Relaxed point defects in HfTa4C5 (I4/m)

Each is one defect in a periodic cell, named by the atoms that it adds and removes. Nearby atoms may have rearranged, and its site needn't be the most stable one. Unless it was free, the lattice is the bulk crystal's, which may come from another functional.

One interstitial H atom (C10HHf2Ta8), relaxed in r2SCAN with the lattice free:
21
Lattice="-3.5368 -3.595 6.7896 10.6333 3.6102 -11.2959 -7.0689 -0.036 13.5627" pbc="T T T"
C 6.38 2.173 -4.53
C 4.235 1.408 -2.267
Ta 4.916 -0.7 -2.209
C 2.184 0.689 -0.057
Ta 4.273 1.475 -0.018
H 1.399 1.118 0.627
Ta 0.703 -2.119 2.273
C -0.005 -0.007 2.251
Ta 2.159 0.673 2.44
C -2.168 -0.718 4.505
Hf -0.014 -0.017 4.517
C 2.149 0.699 4.539
Ta -2.168 -0.595 6.686
C 0 -0.025 6.769
Ta -0.705 2.08 6.785
Ta -4.222 -1.487 9.027
C -2.16 -0.758 9.025
Hf -0.064 -0.088 9.017
C -4.247 -1.429 11.306
C -6.391 -2.186 13.552
Ta -8.51 -2.913 17.994
